Relaxed crystal structures

Pr2ScNbO7 (Imma), relaxed in r2SCAN:
{"group": "Imma", "cell": {"a": 7.453, "b": 7.565, "c": 10.606}, "sites": [["Pr", "4a", 0, 0, 0], ["Pr", "4c", 0.25, 0.25, 0.25], ["Sc", "4d", 0.25, 0.25, 0.75], ["Nb", "4b", 0, 0, 0.5], ["O", "4e", 0, 0.25, 0.127], ["O", "4e", 0, 0.25, 0.4336], ["O", "4e", 0, 0.25, 0.8414], ["O", "16j", 0.1953, 0.0362, 0.624]]}

Cd2NbSbO7 (Imma), relaxed in r2SCAN:
{"group": "Imma", "cell": {"a": 7.286, "b": 7.352, "c": 10.372}, "sites": [["Cd", "4a", 0, 0, 0], ["Cd", "4c", 0.25, 0.25, 0.25], ["Sb", "4d", 0.25, 0.25, 0.75], ["Nb", "4b", 0, 0, 0.5], ["O", "4e", 0, 0.25, 0.1273], ["O", "4e", 0, 0.25, 0.4342], ["O", "4e", 0, 0.25, 0.8253], ["O", "16j", 0.1951, 0.0564, 0.6255]]}

Cd2NbSbO7 (Ima2), relaxed in r2SCAN:
{"group": "Ima2", "cell": {"a": 7.277, "b": 10.355, "c": 7.38}, "sites": [["Cd", "4b", 0.25, 0.2486, 0], ["Cd", "4a", 0, 0, 0.2603], ["Sb", "4a", 0, 0.5, 0.2479], ["Nb", "4b", 0.25, 0.7555, 0.0127], ["O", "4b", 0.25, 0.1229, 0.2511], ["O", "4b", 0.25, 0.8173, 0.2527], ["O", "4b", 0.25, 0.4245, 0.249], ["O", "8c", 0.0548, 0.6249, 0.0552], ["O", "8c", 0.0551, 0.6245, 0.441]]}

Ta2NbO7F (Cmmm), relaxed in r2SCAN:
{"group": "Cmmm", "cell": {"a": 20.75, "b": 3.841, "c": 3.92}, "sites": [["Nb", "2a", 0, 0, 0], ["Ta", "4g", 0.1844, 0, 0], ["F", "2d", 0, 0, 0.5], ["O", "2b", 0.5, 0, 0], ["O", "4g", 0.0929, 0, 0], ["O", "4h", 0.1846, 0, 0.5], ["O", "4g", 0.29, 0, 0]]}

Ta2NbO7F (Cm), relaxed in r2SCAN:
{"group": "Cm", "cell": {"a": 20.593, "b": 3.843, "c": 3.994, "beta": 90.37}, "sites": [["Ta", "2a", 0, 0, 0], ["Nb", "2a", 0.1854, 0, 0.069], ["Ta", "2a", 0.8147, 0, 0.9423], ["F", "2a", 0.0009, 0, 0.5], ["O", "2a", 0.5014, 0, -0.0011], ["O", "2a", 0.0945, 0, 0.0078], ["O", "2a", 0.9071, 0, -0.0061], ["O", "2a", 0.1863, 0, 0.5138], ["O", "2a", 0.8153, 0, 0.4859], ["O", "2a", 0.2915, 0, -0.0073], ["O", "2a", 0.711, 0, 0.0078]]}

Na2NbIO7 (Imma), relaxed in r2SCAN:
{"group": "Imma", "cell": {"a": 7.28, "b": 10.276, "c": 7.497}, "sites": [["Na", "4a", 0, 0, 0], ["Na", "4d", 0.25, 0.25, 0.75], ["Nb", "4c", 0.25, 0.25, 0.25], ["I", "4b", 0, 0, 0.5], ["O", "4e", 0, 0.25, 0.1597], ["O", "8h", 0, 0.4202, 0.7163], ["O", "16j", 0.191, 0.3847, 0.4298]]}

Ca2NbSbO7 (Ima2), relaxed in r2SCAN:
{"group": "Ima2", "cell": {"a": 7.307, "b": 10.408, "c": 7.402}, "sites": [["Ca", "4b", 0.25, 0.2495, 0], ["Ca", "4a", 0, 0, 0.2544], ["Sb", "4a", 0, 0.5, 0.2497], ["Nb", "4b", 0.25, 0.7537, 0.0116], ["O", "4b", 0.25, 0.1247, 0.2504], ["O", "4b", 0.25, 0.8175, 0.2523], ["O", "4b", 0.25, 0.4259, 0.2502], ["O", "8c", 0.055, 0.6251, 0.0572], ["O", "8c", 0.0554, 0.6246, 0.4429]]}

Cd2NbSbO7 (Imma), relaxed in r2SCAN:
{"group": "Imma", "cell": {"a": 7.284, "b": 10.388, "c": 7.356}, "sites": [["Cd", "4a", 0, 0, 0], ["Cd", "4d", 0.25, 0.25, 0.75], ["Nb", "4c", 0.25, 0.25, 0.25], ["Sb", "4b", 0, 0, 0.5], ["O", "4e", 0, 0.25, 0.1602], ["O", "8h", 0, 0.4019, 0.7408], ["O", "16j", 0.2006, 0.3826, 0.4345]]}

Cd2NbSbO7 (P4122), relaxed in r2SCAN:
{"group": "P4_122", "cell": {"a": 7.328, "c": 10.347}, "sites": [["Nb", "4a", 0, 0.2509, 0], ["Sb", "4b", 0.5, 0.2528, 0], ["Cd", "4a", 0, 0.745, 0], ["Cd", "4b", 0.5, 0.7494, 0], ["O", "4c", 0.2463, 0.2463, 0.375], ["O", "4c", 0.9394, 0.9394, 0.375], ["O", "4c", 0.5479, 0.5479, 0.375], ["O", "8d", 0.7494, 0.7451, 0.5693], ["O", "8d", 0.9415, 0.5532, 0.3748]]}
